Relaxed structures from a DFT study of Mo(N(CH3)2)4 adsorbed on Mo(110) precovered with 9.1 O per nm²

They can include metastable forms and reference structures, such as a clean host or a free molecule. Learned potentials proposed many of the starting structures, and made any amorphous part.

A slab (C8H24Mo101N4O16), relaxed in rev-vdW-DF2 with the first 50 atoms held:
153
Lattice="13.6343 0 0 -4.5448 12.8545 0 0 0 27.5" pbc="T T F"
Mo 0 0 6
Mo 2.727 0 6
Mo 5.454 0 6
Mo 8.181 0 6
Mo 10.907 0 6
Mo -0.909 2.571 6
Mo 1.818 2.571 6
Mo 4.545 2.571 6
Mo 7.272 2.571 6
Mo 9.998 2.571 6
Mo -1.818 5.142 6
Mo 0.909 5.142 6
Mo 3.636 5.142 6
Mo 6.363 5.142 6
Mo 9.089 5.142 6
Mo -2.727 7.713 6
Mo 0 7.713 6
Mo 2.727 7.713 6
Mo 5.454 7.713 6
Mo 8.181 7.713 6
Mo -3.636 10.284 6
Mo -0.909 10.284 6
Mo 1.818 10.284 6
Mo 4.545 10.284 6
Mo 7.272 10.284 6
Mo 0.909 1.286 8.226
Mo 3.636 1.286 8.226
Mo 6.363 1.286 8.226
Mo 9.089 1.286 8.226
Mo 11.816 1.286 8.226
Mo 0 3.856 8.226
Mo 2.727 3.856 8.226
Mo 5.454 3.856 8.226
Mo 8.181 3.856 8.226
Mo 10.907 3.856 8.226
Mo -0.909 6.427 8.226
Mo 1.818 6.427 8.226
Mo 4.545 6.427 8.226
Mo 7.272 6.427 8.226
Mo 9.999 6.427 8.226
Mo -1.818 8.998 8.226
Mo 0.909 8.998 8.226
Mo 3.636 8.998 8.226
Mo 6.363 8.998 8.226
Mo 9.089 8.998 8.226
Mo -2.727 11.569 8.226
Mo 0 11.569 8.226
Mo 2.727 11.569 8.226
Mo 5.454 11.569 8.226
Mo 8.181 11.569 8.226
Mo 13.612 0.01 10.447
Mo 7.267 2.552 10.444
Mo 9.066 5.099 10.425
Mo 0.894 5.213 10.444
Mo 8.14 7.696 10.429
Mo 2.705 7.764 10.429
Mo 4.577 10.244 10.444
Mo 9.965 10.31 10.445
Mo 6.386 12.782 10.43
Mo 5.442 0.03 10.454
Mo 2.712 0.075 10.463
Mo 10.027 2.53 10.501
Mo 1.81 2.634 10.453
Mo 4.552 2.589 10.467
Mo 12.705 2.58 10.475
Mo 6.343 5.138 10.461
Mo 3.63 5.175 10.451
Mo 11.784 5.16 10.522
Mo 5.42 7.734 10.47
Mo 10.843 7.738 10.457
Mo -0.054 7.796 10.469
Mo 7.248 10.224 10.485
Mo 1.826 10.316 10.456
Mo -0.95 10.363 10.452
Mo 3.66 12.836 10.481
Mo 11.882 1.032 12.641
Mo 9.175 1.192 12.573
Mo 9.752 6.235 12.617
Mo 7.142 6.341 12.605
Mo 1.678 6.533 12.616
Mo 4.36 6.455 12.609
Mo 0.796 9.045 12.629
Mo 8.227 11.312 12.631
Mo 2.778 11.503 12.56
Mo 6.383 1.272 12.702
Mo 3.594 1.421 12.732
Mo 0.871 1.674 12.683
Mo 5.382 3.846 12.712
Mo 8.148 3.761 12.652
Mo 2.677 3.987 12.719
Mo -0.015 4.225 12.69
Mo -1.175 6.717 12.717
Mo 9.073 8.725 12.668
Mo -1.989 9.376 12.658
Mo -0.023 11.654 12.71
Mo -2.812 11.969 12.671
Mo 3.578 8.96 12.812
Mo 5.484 11.485 12.81
Mo 11.059 3.638 12.9
Mo 6.26 8.935 12.915
O 13.584 0.064 13.657
O 12.629 2.606 13.688
O 10.82 7.711 13.68
O 9.963 10.341 13.656
O 7.924 2.087 13.842
O 9.627 4.609 13.834
O 6.847 4.771 13.833
O 0.378 7.467 13.846
O 1.54 12.412 13.848
O 5.083 2.215 13.921
O 4.131 4.921 13.895
O 1.405 4.991 13.919
O -1.379 5.085 13.888
O -0.485 10.012 13.868
O -1.35 12.626 13.911
O 2.275 2.375 13.951
N 6.69 8.54 15.037
N 3.167 8.928 15.018
N 5.4 11.865 15.023
H 5.678 6.657 15.103
H 8.797 8.371 15.164
Mo 5.018 9.838 15.213
H 8.196 10.049 15.235
H 9.022 0.895 15.307
H 3.814 6.892 15.282
H 1.107 9.326 15.313
H 2.111 10.784 15.308
H 7.533 11.781 15.27
H 3.335 12.405 15.303
H 7.422 6.59 15.415
H 11.349 0.52 15.514
H 2.084 7.182 15.536
C 6.505 7.178 15.591
C 7.987 9.025 15.551
C 2.079 9.735 15.627
C 4.339 12.705 15.628
C 3.091 7.603 15.69
C 6.657 12.291 15.681
H 8.064 8.978 16.647
H 6.318 7.184 16.675
H 2.117 9.666 16.724
H 4.41 12.69 16.726
H 3.269 7.719 16.774
H 6.607 12.105 16.769
N 5.186 9.744 17.247
H 3.464 11.013 17.378
H 6.829 8.501 17.825
C 4.185 10.493 18.013
C 6.067 9.154 18.247
H 3.619 9.814 18.68
H 4.671 11.249 18.66
H 6.583 9.944 18.827
H 5.482 8.556 18.972

A slab (C8H24Mo101N4O16), relaxed in rev-vdW-DF2 with the first 50 atoms held:
153
Lattice="13.6343 0 0 -4.5448 12.8545 0 0 0 27.5" pbc="T T F"
Mo 0 0 6
Mo 2.727 0 6
Mo 5.454 0 6
Mo 8.181 0 6
Mo 10.907 0 6
Mo -0.909 2.571 6
Mo 1.818 2.571 6
Mo 4.545 2.571 6
Mo 7.272 2.571 6
Mo 9.998 2.571 6
Mo -1.818 5.142 6
Mo 0.909 5.142 6
Mo 3.636 5.142 6
Mo 6.363 5.142 6
Mo 9.089 5.142 6
Mo -2.727 7.713 6
Mo 0 7.713 6
Mo 2.727 7.713 6
Mo 5.454 7.713 6
Mo 8.181 7.713 6
Mo -3.636 10.284 6
Mo -0.909 10.284 6
Mo 1.818 10.284 6
Mo 4.545 10.284 6
Mo 7.272 10.284 6
Mo 0.909 1.286 8.226
Mo 3.636 1.286 8.226
Mo 6.363 1.286 8.226
Mo 9.089 1.286 8.226
Mo 11.816 1.286 8.226
Mo 0 3.856 8.226
Mo 2.727 3.856 8.226
Mo 5.454 3.856 8.226
Mo 8.181 3.856 8.226
Mo 10.907 3.856 8.226
Mo -0.909 6.427 8.226
Mo 1.818 6.427 8.226
Mo 4.545 6.427 8.226
Mo 7.272 6.427 8.226
Mo 9.999 6.427 8.226
Mo -1.818 8.998 8.226
Mo 0.909 8.998 8.226
Mo 3.636 8.998 8.226
Mo 6.363 8.998 8.226
Mo 9.089 8.998 8.226
Mo -2.727 11.569 8.226
Mo 0 11.569 8.226
Mo 2.727 11.569 8.226
Mo 5.454 11.569 8.226
Mo 8.181 11.569 8.226
Mo 10.879 0.016 10.428
Mo 7.247 2.553 10.442
Mo 9.031 5.177 10.441
Mo 2.723 7.721 10.432
Mo 4.581 10.254 10.439
Mo 0.902 12.849 10.449
Mo 2.73 0.005 10.468
Mo 13.613 0.024 10.455
Mo 1.806 2.578 10.466
Mo 4.537 2.563 10.469
Mo 9.947 2.594 10.478
Mo 12.687 2.606 10.477
Mo 3.633 5.149 10.451
Mo 0.887 5.154 10.475
Mo 6.343 5.161 10.453
Mo 11.764 5.178 10.486
Mo -0.003 7.735 10.467
Mo 5.425 7.746 10.471
Mo 8.122 7.745 10.46
Mo 10.889 7.757 10.451
Mo -0.912 10.304 10.458
Mo 1.833 10.278 10.461
Mo 7.217 10.318 10.458
Mo 9.968 10.317 10.456
Mo 3.637 12.824 10.458
Mo 9.118 1.332 12.637
Mo 11.77 1.462 12.621
Mo 5.36 3.772 12.641
Mo 1.704 6.377 12.626
Mo 4.431 6.354 12.592
Mo 7.262 6.411 12.619
Mo 0.872 8.923 12.643
Mo 9.014 9.207 12.592
Mo 2.793 11.485 12.552
Mo 8.093 11.795 12.62
Mo 6.37 1.208 12.699
Mo 3.579 1.276 12.722
Mo 0.857 1.386 12.72
Mo 2.619 3.836 12.709
Mo 7.942 3.816 12.687
Mo -0.142 3.941 12.739
Mo 10.731 4.096 12.719
Mo -1.049 6.493 12.717
Mo 9.912 6.715 12.665
Mo -1.889 9.108 12.689
Mo 0.015 11.526 12.717
Mo -2.753 11.691 12.708
Mo 3.617 8.921 12.773
Mo 5.477 11.606 12.798
Mo 6.33 9.07 12.858
O 8.894 5.29 13.735
O 10.441 2.351 13.834
O -3.251 10.035 13.842
O 2.28 2.217 13.936
O 5.059 2.176 13.876
O 7.77 2.221 13.873
O -0.499 2.287 13.902
O 1.33 4.798 13.896
O 4.118 4.794 13.852
O -1.476 4.874 13.933
O 0.472 7.33 13.873
O -2.356 7.474 13.915
O -0.387 9.879 13.882
O 1.55 12.356 13.858
O -1.299 12.478 13.918
O -4.16 12.562 13.876
H 6.165 6.594 14.485
N 6.788 8.609 14.939
N 3.246 8.86 14.985
N 5.382 11.893 15.015
H 4.055 6.884 15.213
H 8.887 8.557 15.243
Mo 5.06 9.839 15.16
H 8.189 10.188 15.236
H 8.898 0.87 15.304
C 6.707 7.173 15.284
H 2.099 10.651 15.306
H 7.518 11.924 15.259
H 3.287 12.311 15.304
H 7.712 6.748 15.436
H 2.296 7.018 15.438
H 1.184 9.136 15.393
H 11.24 0.612 15.551
C 3.261 7.519 15.621
C 8.017 9.16 15.562
C 2.146 9.609 15.645
C 4.273 12.672 15.621
C 6.616 12.375 15.685
H 6.101 6.956 16.178
H 3.407 7.617 16.712
H 7.989 9.141 16.66
H 2.254 9.565 16.739
H 4.348 12.665 16.719
H 6.579 12.149 16.767
N 5.249 9.584 17.166
H 3.641 10.97 17.423
H 6.728 8.092 17.581
C 4.335 10.36 18.007
C 6.025 8.757 18.082
H 5.351 8.127 18.695
H 3.732 9.696 18.656
H 4.903 11.037 18.675
H 6.6 9.387 18.788

A slab (C8H24Mo101N4O16), relaxed in rev-vdW-DF2 with the first 50 atoms held:
153
Lattice="13.6343 0 0 -4.5448 12.8545 0 0 0 27.5" pbc="T T F"
Mo 0 0 6
Mo 2.727 0 6
Mo 5.454 0 6
Mo 8.181 0 6
Mo 10.907 0 6
Mo -0.909 2.571 6
Mo 1.818 2.571 6
Mo 4.545 2.571 6
Mo 7.272 2.571 6
Mo 9.998 2.571 6
Mo -1.818 5.142 6
Mo 0.909 5.142 6
Mo 3.636 5.142 6
Mo 6.363 5.142 6
Mo 9.089 5.142 6
Mo -2.727 7.713 6
Mo 0 7.713 6
Mo 2.727 7.713 6
Mo 5.454 7.713 6
Mo 8.181 7.713 6
Mo -3.636 10.284 6
Mo -0.909 10.284 6
Mo 1.818 10.284 6
Mo 4.545 10.284 6
Mo 7.272 10.284 6
Mo 0.909 1.286 8.226
Mo 3.636 1.286 8.226
Mo 6.363 1.286 8.226
Mo 9.089 1.286 8.226
Mo 11.816 1.286 8.226
Mo 0 3.856 8.226
Mo 2.727 3.856 8.226
Mo 5.454 3.856 8.226
Mo 8.181 3.856 8.226
Mo 10.907 3.856 8.226
Mo -0.909 6.427 8.226
Mo 1.818 6.427 8.226
Mo 4.545 6.427 8.226
Mo 7.272 6.427 8.226
Mo 9.999 6.427 8.226
Mo -1.818 8.998 8.226
Mo 0.909 8.998 8.226
Mo 3.636 8.998 8.226
Mo 6.363 8.998 8.226
Mo 9.089 8.998 8.226
Mo -2.727 11.569 8.226
Mo 0 11.569 8.226
Mo 2.727 11.569 8.226
Mo 5.454 11.569 8.226
Mo 8.181 11.569 8.226
Mo 1.832 2.619 10.434
Mo 9.057 5.112 10.439
Mo 3.622 5.171 10.444
Mo 8.131 7.707 10.435
Mo 2.687 7.75 10.432
Mo 4.578 10.252 10.441
Mo 9.962 10.307 10.439
Mo -4.539 12.845 10.427
Mo 5.453 0.022 10.451
Mo 2.733 0.06 10.458
Mo 9.994 2.544 10.467
Mo 4.563 2.589 10.461
Mo 7.27 2.556 10.461
Mo 12.713 2.566 10.476
Mo 6.336 5.149 10.464
Mo 0.872 5.188 10.47
Mo 11.772 5.168 10.483
Mo 5.407 7.747 10.46
Mo -0.072 7.777 10.497
Mo 10.839 7.753 10.459
Mo 7.245 10.248 10.489
Mo 1.82 10.303 10.464
Mo -0.944 10.352 10.459
Mo 3.654 12.834 10.472
Mo 6.395 12.822 10.483
Mo 11.945 1.216 12.63
Mo 9.185 1.278 12.643
Mo 9.729 6.296 12.64
Mo 7.086 6.4 12.609
Mo 1.648 6.489 12.636
Mo 4.33 6.457 12.595
Mo 0.786 9.003 12.642
Mo 8.241 11.419 12.622
Mo 2.8 11.523 12.555
Mo 6.417 1.294 12.708
Mo 3.645 1.417 12.723
Mo 0.967 1.613 12.664
Mo 8.099 3.841 12.686
Mo 5.367 3.865 12.721
Mo 10.916 3.857 12.717
Mo -0.052 4.037 12.662
Mo 2.681 3.966 12.702
Mo -1.229 6.604 12.724
Mo 9.034 8.795 12.657
Mo -1.998 9.345 12.657
Mo 0.006 11.634 12.715
Mo -2.727 11.937 12.675
Mo 3.563 8.958 12.804
Mo 5.485 11.517 12.806
Mo 6.239 8.968 12.904
O 13.47 0.211 13.686
O 10.865 7.695 13.706
O 9.939 10.39 13.652
O 10.662 2.117 13.841
O 0.332 7.407 13.846
O 1.562 12.419 13.842
O 5.104 2.233 13.929
O 7.882 2.173 13.873
O 6.792 4.838 13.852
O 9.515 4.752 13.906
O -1.366 4.871 13.895
O 1.33 4.907 13.872
O 4.095 4.924 13.899
O -0.479 9.989 13.869
O -1.299 12.617 13.92
O 2.311 2.354 13.951
N 6.668 8.578 15.029
N 3.151 8.952 15.011
N 5.393 11.905 15.017
H 5.629 6.71 15.112
H 8.77 8.372 15.119
Mo 4.997 9.879 15.204
H 8.197 10.062 15.217
H 3.765 6.903 15.262
H 1.093 9.383 15.3
H 2.125 10.821 15.315
H 7.521 11.772 15.269
H 3.337 12.477 15.299
H 9.054 0.948 15.352
H 7.371 6.619 15.428
H 11.365 0.522 15.543
H 2.045 7.228 15.546
C 7.979 9.039 15.525
C 6.462 7.223 15.596
C 2.073 9.769 15.622
C 4.343 12.752 15.637
C 3.064 7.628 15.683
C 6.657 12.297 15.688
H 8.078 8.978 16.619
H 6.274 7.246 16.68
H 2.104 9.686 16.718
H 4.409 12.704 16.734
H 3.261 7.738 16.765
H 6.598 12.085 16.77
N 5.17 9.788 17.234
H 3.435 11.041 17.376
H 6.835 8.573 17.805
C 4.163 10.524 18.006
C 6.072 9.223 18.228
H 3.607 9.837 18.673
H 4.645 11.283 18.654
H 6.587 10.029 18.788
H 5.506 8.63 18.973

A slab (C8H24Mo101N4O16), relaxed in rev-vdW-DF2 with the first 50 atoms held:
153
Lattice="13.6343 0 0 -4.5448 12.8545 0 0 0 27.5" pbc="T T F"
Mo 0 0 6
Mo 2.727 0 6
Mo 5.454 0 6
Mo 8.181 0 6
Mo 10.907 0 6
Mo -0.909 2.571 6
Mo 1.818 2.571 6
Mo 4.545 2.571 6
Mo 7.272 2.571 6
Mo 9.998 2.571 6
Mo -1.818 5.142 6
Mo 0.909 5.142 6
Mo 3.636 5.142 6
Mo 6.363 5.142 6
Mo 9.089 5.142 6
Mo -2.727 7.713 6
Mo 0 7.713 6
Mo 2.727 7.713 6
Mo 5.454 7.713 6
Mo 8.181 7.713 6
Mo -3.636 10.284 6
Mo -0.909 10.284 6
Mo 1.818 10.284 6
Mo 4.545 10.284 6
Mo 7.272 10.284 6
Mo 0.909 1.286 8.226
Mo 3.636 1.286 8.226
Mo 6.363 1.286 8.226
Mo 9.089 1.286 8.226
Mo 11.816 1.286 8.226
Mo 0 3.856 8.226
Mo 2.727 3.856 8.226
Mo 5.454 3.856 8.226
Mo 8.181 3.856 8.226
Mo 10.907 3.856 8.226
Mo -0.909 6.427 8.226
Mo 1.818 6.427 8.226
Mo 4.545 6.427 8.226
Mo 7.272 6.427 8.226
Mo 9.999 6.427 8.226
Mo -1.818 8.998 8.226
Mo 0.909 8.998 8.226
Mo 3.636 8.998 8.226
Mo 6.363 8.998 8.226
Mo 9.089 8.998 8.226
Mo -2.727 11.569 8.226
Mo 0 11.569 8.226
Mo 2.727 11.569 8.226
Mo 5.454 11.569 8.226
Mo 8.181 11.569 8.226
Mo 10.872 0.025 10.436
Mo 7.245 2.58 10.431
Mo 2.71 7.725 10.425
Mo 8.116 7.76 10.437
Mo 4.574 10.259 10.447
Mo 3.639 12.838 10.45
Mo 2.731 0.004 10.472
Mo 5.452 0.012 10.465
Mo 13.617 0.012 10.458
Mo 1.82 2.569 10.469
Mo 4.546 2.571 10.468
Mo 9.967 2.577 10.453
Mo 12.712 2.589 10.471
Mo 0.895 5.148 10.471
Mo 3.634 5.144 10.457
Mo 6.33 5.169 10.46
Mo 9.043 5.169 10.472
Mo 11.783 5.168 10.476
Mo -0.015 7.733 10.465
Mo 10.862 7.739 10.466
Mo 5.401 7.757 10.471
Mo -0.921 10.299 10.46
Mo 1.829 10.286 10.46
Mo 7.205 10.323 10.462
Mo 9.963 10.309 10.459
Mo 2.794 11.505 12.542
Mo 6.4 1.239 12.643
Mo 9.09 1.416 12.613
Mo 11.787 1.444 12.632
Mo 8.114 3.953 12.634
Mo 1.699 6.38 12.628
Mo 4.339 6.409 12.613
Mo 7.108 6.537 12.614
Mo 0.848 8.916 12.638
Mo 8.952 9.144 12.598
Mo 8.076 11.772 12.614
Mo 3.588 1.277 12.716
Mo 0.869 1.366 12.719
Mo 2.659 3.837 12.716
Mo 5.43 3.782 12.74
Mo -0.091 3.927 12.734
Mo 10.826 4.013 12.692
Mo -1.065 6.473 12.705
Mo 9.818 6.608 12.701
Mo -1.935 9.061 12.687
Mo 0 11.499 12.711
Mo -2.765 11.665 12.708
Mo 3.588 8.948 12.793
Mo 5.467 11.637 12.8
Mo 6.276 9.102 12.915
O 6.783 4.896 13.801
O 9.447 4.94 13.844
O -3.297 10.001 13.819
O 1.536 12.402 13.805
O 5.11 2.137 13.887
O 2.301 2.212 13.933
O -0.479 2.268 13.902
O 10.43 2.307 13.852
O 1.362 4.807 13.9
O 4.102 4.84 13.864
O -1.408 4.86 13.931
O 0.452 7.323 13.867
O -2.395 7.429 13.892
O -0.427 9.858 13.87
O -4.175 12.541 13.873
O -1.31 12.463 13.903
N 6.733 8.807 15.037
N 3.187 8.954 15.005
N 5.273 12.05 14.989
H 8.736 1.025 15.096
H 5.799 6.886 15.148
H 7.585 6.881 15.173
Mo 4.973 9.989 15.192
H 8.174 10.38 15.18
H 3.945 6.955 15.25
H 2.033 10.747 15.299
H 7.403 12.076 15.289
H 3.175 12.437 15.274
H 8.823 8.738 15.36
H 1.116 9.235 15.368
C 8.699 0.004 15.526
H 11.125 0.774 15.533
H 2.205 7.155 15.541
C 6.678 7.413 15.526
C 7.968 9.395 15.604
C 2.074 9.705 15.639
C 3.193 7.627 15.676
C 6.495 12.54 15.684
H 8.793 0.128 16.616
H 6.683 7.335 16.624
H 7.929 9.485 16.7
H 2.158 9.661 16.735
H 3.389 7.746 16.757
H 6.427 12.332 16.767
N 5.122 9.903 17.217
H 3.431 11.217 17.305
H 6.729 8.63 17.815
C 4.142 10.704 17.958
C 5.937 9.249 18.231
H 4.652 11.47 18.574
H 3.559 10.067 18.65
H 5.308 8.602 18.874
H 6.408 9.999 18.896

A slab (C8H24Mo101N4O16, net moment 0.9 μB), relaxed in rev-vdW-DF2 with the first 50 atoms held:
153
Lattice="13.6343 0 0 -4.5448 12.8545 0 0 0 27.5" pbc="T T F"
Mo 0 0 6
Mo 2.727 0 6
Mo 5.454 0 6
Mo 8.181 0 6
Mo 10.907 0 6
Mo -0.909 2.571 6
Mo 1.818 2.571 6
Mo 4.545 2.571 6
Mo 7.272 2.571 6
Mo 9.998 2.571 6
Mo -1.818 5.142 6
Mo 0.909 5.142 6
Mo 3.636 5.142 6
Mo 6.363 5.142 6
Mo 9.089 5.142 6
Mo -2.727 7.713 6
Mo 0 7.713 6
Mo 2.727 7.713 6
Mo 5.454 7.713 6
Mo 8.181 7.713 6
Mo -3.636 10.284 6
Mo -0.909 10.284 6
Mo 1.818 10.284 6
Mo 4.545 10.284 6
Mo 7.272 10.284 6
Mo 0.909 1.286 8.226
Mo 3.636 1.286 8.226
Mo 6.363 1.286 8.226
Mo 9.089 1.286 8.226
Mo 11.816 1.286 8.226
Mo 0 3.856 8.226
Mo 2.727 3.856 8.226
Mo 5.454 3.856 8.226
Mo 8.181 3.856 8.226
Mo 10.907 3.856 8.226
Mo -0.909 6.427 8.226
Mo 1.818 6.427 8.226
Mo 4.545 6.427 8.226
Mo 7.272 6.427 8.226
Mo 9.999 6.427 8.226
Mo -1.818 8.998 8.226
Mo 0.909 8.998 8.226
Mo 3.636 8.998 8.226
Mo 6.363 8.998 8.226
Mo 9.089 8.998 8.226
Mo -2.727 11.569 8.226
Mo 0 11.569 8.226
Mo 2.727 11.569 8.226
Mo 5.454 11.569 8.226
Mo 8.181 11.569 8.226
Mo 8.157 0.009 10.441
Mo 1.821 2.567 10.419
Mo 0.884 5.163 10.443
Mo -2.702 7.71 10.444
Mo -0.011 7.722 10.447
Mo -0.906 10.268 10.404
Mo 1.805 10.28 10.432
Mo 9.983 10.304 10.424
Mo -1.807 12.827 10.428
Mo -0.002 0.017 10.475
Mo 5.441 0.001 10.516
Mo 10.903 0.016 10.492
Mo 4.538 2.539 10.462
Mo -0.898 2.581 10.482
Mo 7.244 2.559 10.465
Mo 9.989 2.584 10.462
Mo -1.797 5.139 10.456
Mo 3.624 5.14 10.505
Mo 6.359 5.163 10.469
Mo 9.087 5.155 10.488
Mo 2.701 7.721 10.474
Mo 5.44 7.722 10.459
Mo 8.208 7.732 10.459
Mo 4.529 10.282 10.468
Mo 7.259 10.302 10.482
Mo -1.871 9.016 12.543
Mo 0.961 1.207 12.639
Mo 1.807 6.462 12.638
Mo 6.316 9.045 12.639
Mo 0.856 9.085 12.632
Mo -2.654 11.506 12.561
Mo 2.706 11.672 12.564
Mo 3.645 1.338 12.651
Mo 11.762 1.26 12.714
Mo 8.995 1.421 12.679
Mo 5.538 3.731 12.664
Mo 0.034 3.769 12.659
Mo 10.865 3.834 12.706
Mo 2.669 3.903 12.656
Mo 8.157 3.913 12.656
Mo 4.562 6.443 12.663
Mo 9.967 6.409 12.652
Mo 7.189 6.542 12.745
Mo 9.099 8.947 12.664
Mo 3.598 9.044 12.741
Mo 8.199 11.527 12.736
Mo 0.018 11.638 12.661
Mo 5.41 11.677 12.707
Mo -0.953 6.369 12.775
Mo 6.453 1.486 13.131
O -0.322 2.135 13.85
O 5.898 5.438 13.843
O 3.125 5.542 13.818
O -0.583 8.08 13.787
O 2.17 8.113 13.841
O -3.893 12.387 13.841
O 10.444 2.203 13.908
O 3.969 2.967 13.859
O -1.288 4.735 13.874
O 9.489 4.8 13.869
O 8.636 7.338 13.871
O 7.785 9.852 13.861
O 5.004 9.963 13.862
O 6.862 12.474 13.919
O 3.943 12.608 13.853
O 4.888 0.312 14.081
H 2.871 1.515 15.345
N 6.65 1.81 15.422
H 8.515 2.83 15.539
H 6.116 3.889 15.483
H 0.808 9.213 15.54
H 2.992 9.943 15.544
H 8.637 1.06 15.662
H -0.555 10.349 15.745
H 1.657 0.314 15.868
C 8.028 1.926 15.944
H 4.791 2.801 15.864
C 5.877 2.941 15.994
C 0.433 10.063 16.129
N 1.373 11.18 16.062
H 3.464 11.562 16.071
Mo 5.429 0.187 16.15
C 2.518 0.922 16.198
C 2.753 10.746 16.26
N 3.578 0.07 16.721
H 2.164 1.623 16.978
H 8.006 2.022 17.042
H 6.12 3.056 17.062
H 0.329 9.717 17.177
H 2.896 10.345 17.281
H -2.17 11.404 17.53
C -1.428 12.149 17.868
N 6.003 0.58 18.009
H 3.38 12.529 17.97
H -0.594 11.622 18.347
H 4.296 1.755 18.473
H -1.924 12.798 18.612
C 7.231 0.151 18.668
C 5.228 1.406 18.93
H 7.752 1.007 19.136
H 5.808 2.294 19.242
H 2.452 12.287 19.477
H 4.988 0.84 19.851
